Relaxed point defects in LaVO4 (I41/amd)

Each is one defect in a periodic cell, named by the atoms that it adds and removes. Nearby atoms may have rearranged, and its site needn't be the most stable one. Unless it was free, the lattice is the bulk crystal's, which may come from another functional.

Ru in place of one V atom (La8O32RuV7, charge +3), loosely relaxed in HSE06:
48
Lattice="0 7.467 -6.5432 7.467 0 -6.5432 -7.467 0 -6.5432" pbc="T T T"
O -1.296 5.644 -16.689
O 1.296 5.632 -16.687
V -0.001 5.634 -15.587
O -3.75 6.925 -14.991
O 3.748 6.924 -14.99
O 0.004 7.03 -14.561
O -0.004 4.328 -14.46
La 0 1.866 -14.056
V -3.734 5.598 -13.906
V 3.733 5.598 -13.906
O -5.061 5.584 -12.822
O -2.408 5.613 -12.821
O 2.405 5.614 -12.821
O 5.06 5.582 -12.82
La 0 5.745 -12.347
O -0.003 0.536 -11.629
O -0.005 3.2 -11.634
O -3.702 3.162 -11.122
O 3.69 3.161 -11.121
Ru -0.003 1.87 -10.636
La -3.734 5.599 -10.634
La 3.733 5.598 -10.634
O -1.298 5.567 -10.144
O 1.294 5.555 -10.145
O -1.331 1.865 -9.635
O 1.331 1.878 -9.641
V -0.001 5.566 -9.044
La -3.878 1.864 -8.919
La 3.877 1.865 -8.919
O -3.748 4.27 -8.446
O 3.749 4.27 -8.447
O -0.005 4.172 -8.016
O 0.002 6.873 -7.918
La 0 1.867 -7.214
O -2.462 1.867 -6.805
O 2.462 1.862 -6.808
O -5.162 1.862 -6.707
O 5.161 1.867 -6.706
La -0.002 5.456 -5.804
V -3.768 1.865 -5.678
V 3.766 1.865 -5.678
O 0.001 0.572 -5.186
O -0.001 3.161 -5.188
O -3.768 0.567 -4.579
O 3.776 0.57 -4.578
V 0 1.867 -4.09
O -1.295 1.868 -2.995
O 1.295 1.866 -2.993

Ru in place of one V atom (La8O32RuV7, charge +2, atomic moments summing to 0.9 μB), loosely relaxed in HSE06:
48
Lattice="0 7.467 -6.5432 7.467 0 -6.5432 -7.467 0 -6.5432" pbc="T T T"
O -1.304 5.606 -16.673
O 1.298 5.613 -16.67
V -0.005 5.609 -15.574
O -3.751 6.922 -14.998
O 3.75 6.92 -15
O 0 4.3 -14.455
O -0.015 6.976 -14.522
La -0.002 1.854 -14.028
V -3.734 5.597 -13.911
V 3.733 5.597 -13.913
O -5.057 5.581 -12.824
O -2.412 5.614 -12.824
O 2.409 5.614 -12.826
O 5.056 5.58 -12.825
La 0 5.699 -12.327
O 0.068 0.528 -11.703
O -0.071 3.185 -11.7
O -3.714 3.164 -11.15
O 3.715 3.168 -11.147
Ru -0.003 1.855 -10.642
La -3.735 5.598 -10.639
La 3.733 5.598 -10.639
O -1.301 5.564 -10.128
O 1.303 5.573 -10.129
O 1.325 1.779 -9.58
O -1.329 1.93 -9.579
La -3.846 1.863 -8.951
La 3.841 1.865 -8.951
V 0.002 5.569 -9.032
O -3.75 4.274 -8.456
O 3.75 4.273 -8.454
O 0.014 4.201 -7.979
O -0.004 6.878 -7.915
La -0.002 1.855 -7.251
O -5.121 1.877 -6.756
O -2.446 1.86 -6.819
O 2.442 1.864 -6.822
O 5.117 1.851 -6.755
La -0.001 5.48 -5.784
V -3.755 1.867 -5.702
V 3.75 1.861 -5.702
O -0.001 0.555 -5.192
O -0.002 3.155 -5.192
O -3.761 0.563 -4.606
O 3.749 0.56 -4.604
V -0.002 1.855 -4.097
O -1.302 1.856 -3.002
O 1.298 1.856 -3.001

Ru in place of one V atom (La8O32RuV7, charge +1, atomic moments summing to 1.8 μB), loosely relaxed in HSE06:
48
Lattice="0 7.467 -6.5432 7.467 0 -6.5432 -7.467 0 -6.5432" pbc="T T T"
O -1.309 5.614 -16.651
O 1.308 5.61 -16.649
V -0.001 5.611 -15.555
O -3.749 6.921 -14.994
O 3.748 6.921 -14.994
O -0.002 4.299 -14.453
O -0.001 6.956 -14.488
La -0.001 1.866 -13.986
V -3.734 5.6 -13.908
V 3.734 5.599 -13.909
O -5.052 5.586 -12.818
O -2.416 5.615 -12.817
O 2.415 5.614 -12.819
O 5.052 5.584 -12.818
La 0.001 5.67 -12.303
O 0.005 0.521 -11.755
O -0.002 3.21 -11.759
O -3.724 3.178 -11.16
O 3.719 3.177 -11.159
Ru -0.002 1.867 -10.635
La -3.735 5.599 -10.629
La 3.733 5.6 -10.632
O -1.308 5.584 -10.107
O 1.308 5.585 -10.107
O -1.346 1.872 -9.512
O 1.341 1.868 -9.511
La -3.809 1.866 -8.971
La 3.803 1.865 -8.968
V 0 5.587 -9.011
O -3.747 4.277 -8.45
O 3.749 4.278 -8.451
O 0.001 4.245 -7.94
O -0.003 6.9 -7.911
La 0.001 1.866 -7.279
O -5.086 1.867 -6.783
O -2.436 1.864 -6.811
O 2.434 1.865 -6.812
O 5.085 1.865 -6.779
La 0 5.527 -5.757
V -3.747 1.866 -5.707
V 3.744 1.866 -5.707
O -0.002 0.554 -5.182
O -0.002 3.175 -5.182
O -3.749 0.556 -4.615
O 3.748 0.555 -4.614
V -0.002 1.865 -4.094
O -1.31 1.865 -3.003
O 1.306 1.865 -3.002

Ru in place of one V atom (La8O32RuV7, atomic moments summing to 2.8 μB), loosely relaxed in HSE06:
48
Lattice="0 7.467 -6.5432 7.467 0 -6.5432 -7.467 0 -6.5432" pbc="T T T"
O -1.317 5.654 -16.661
O 1.316 5.654 -16.659
V -0.001 5.635 -15.568
O -3.753 6.917 -14.993
O 3.751 6.916 -14.995
O 0 4.303 -14.508
O -0.001 6.926 -14.448
La 0 1.868 -13.974
V -3.734 5.599 -13.906
V 3.733 5.599 -13.906
O -5.052 5.581 -12.82
O -2.416 5.618 -12.819
O 2.416 5.619 -12.819
O 5.049 5.582 -12.817
La -0.003 5.6 -12.298
O 0.001 0.564 -11.897
O -0.001 3.168 -11.899
O -3.682 3.181 -11.151
O 3.68 3.183 -11.152
Ru -0.001 1.869 -10.628
La -3.734 5.599 -10.64
La 3.731 5.597 -10.629
O -1.319 5.545 -10.115
O 1.316 5.545 -10.115
O -1.306 1.868 -9.363
O 1.304 1.867 -9.362
La -3.739 1.864 -8.964
La 3.738 1.868 -8.967
V -0.002 5.565 -9.023
O -3.753 4.283 -8.451
O 3.754 4.281 -8.449
O -0.004 6.899 -7.966
O -0.002 4.275 -7.904
La -0.001 1.87 -7.29
O -5.058 1.867 -6.818
O -2.433 1.865 -6.76
O 2.433 1.863 -6.76
O 5.057 1.862 -6.817
La 0.002 5.595 -5.76
V -3.764 1.866 -5.701
V 3.763 1.865 -5.7
O 0.001 0.537 -5.167
O -0.001 3.194 -5.167
O -3.788 0.55 -4.608
O 3.786 0.548 -4.607
V 0 1.866 -4.096
O -1.325 1.867 -3.02
O 1.324 1.866 -3.019

Ru in place of one V atom (La8O32RuV7, charge -1, atomic moments summing to 1.9 μB), relaxed in HSE06:
48
Lattice="0 7.467 -6.5432 7.467 0 -6.5432 -7.467 0 -6.5432" pbc="T T T"
O -1.326 5.669 -16.664
O 1.324 5.669 -16.664
V -0.001 5.642 -15.576
O -3.756 6.913 -14.993
O 3.754 6.914 -14.994
O -0.001 4.297 -14.548
O 0 6.902 -14.432
La -0.001 1.866 -13.947
V -3.734 5.599 -13.906
V 3.733 5.6 -13.906
O -5.048 5.58 -12.819
O -2.42 5.621 -12.818
O 2.419 5.621 -12.82
O 5.047 5.578 -12.819
La 0.001 5.534 -12.304
O -0.012 0.549 -11.976
O 0.015 3.183 -11.977
O -3.667 3.192 -11.147
O 3.666 3.191 -11.148
Ru -0.002 1.867 -10.632
La -3.734 5.6 -10.633
La 3.733 5.6 -10.635
O -1.325 5.526 -10.121
O 1.324 5.529 -10.119
O -1.319 1.856 -9.288
O 1.316 1.882 -9.288
La -3.671 1.866 -8.965
La 3.668 1.866 -8.965
V -0.001 5.557 -9.032
O -3.753 4.285 -8.45
O 3.755 4.285 -8.45
O -0.002 6.903 -8.005
O -0.001 4.298 -7.886
La -0.001 1.866 -7.319
O -5.033 1.865 -6.836
O 5.032 1.868 -6.834
O -2.429 1.863 -6.72
O 2.427 1.867 -6.721
La -0.002 5.663 -5.759
V -3.773 1.866 -5.692
V 3.77 1.867 -5.692
O 0 0.527 -5.155
O -0.002 3.202 -5.156
O -3.805 0.541 -4.603
O 3.8 0.542 -4.604
V -0.001 1.865 -4.091
O -1.338 1.866 -3.027
O 1.335 1.864 -3.026

Ru in place of one V atom (La8O32RuV7, charge -2, atomic moments summing to 0.9 μB), loosely relaxed in HSE06:
48
Lattice="0 7.467 -6.5432 7.467 0 -6.5432 -7.467 0 -6.5432" pbc="T T T"
O -1.336 5.68 -16.678
O 1.331 5.683 -16.672
V -0.004 5.653 -15.594
O -3.763 6.915 -14.997
O 3.758 6.915 -15
O 0 4.297 -14.591
O -0.013 6.896 -14.437
La 0 1.872 -13.921
V -3.735 5.603 -13.911
V 3.732 5.603 -13.913
O -5.047 5.576 -12.825
O -2.424 5.63 -12.824
O 2.419 5.63 -12.827
O 5.044 5.576 -12.826
La -0.002 5.505 -12.313
O 0.02 0.506 -12.028
O -0.018 3.238 -12.028
O -3.659 3.203 -11.152
O 3.661 3.204 -11.146
Ru -0.002 1.872 -10.642
La -3.735 5.603 -10.64
La 3.731 5.602 -10.639
O -1.335 5.524 -10.129
O 1.331 5.53 -10.132
O -1.367 1.893 -9.255
O 1.363 1.857 -9.257
La -3.634 1.869 -8.966
La 3.63 1.869 -8.967
V -0.001 5.558 -9.05
O -3.761 4.29 -8.456
O 3.76 4.29 -8.454
O -0.008 6.915 -8.05
O 0.009 4.315 -7.89
La -0.001 1.872 -7.361
O -5.024 1.882 -6.844
O 5.023 1.858 -6.843
O -2.426 1.863 -6.686
O 2.424 1.87 -6.688
La -0.002 5.706 -5.77
V -3.782 1.871 -5.685
V 3.78 1.867 -5.685
O -0.001 0.532 -5.159
O -0.002 3.209 -5.16
O -3.815 0.535 -4.607
O 3.806 0.535 -4.602
V -0.002 1.871 -4.097
O -1.34 1.872 -3.034
O 1.337 1.872 -3.034
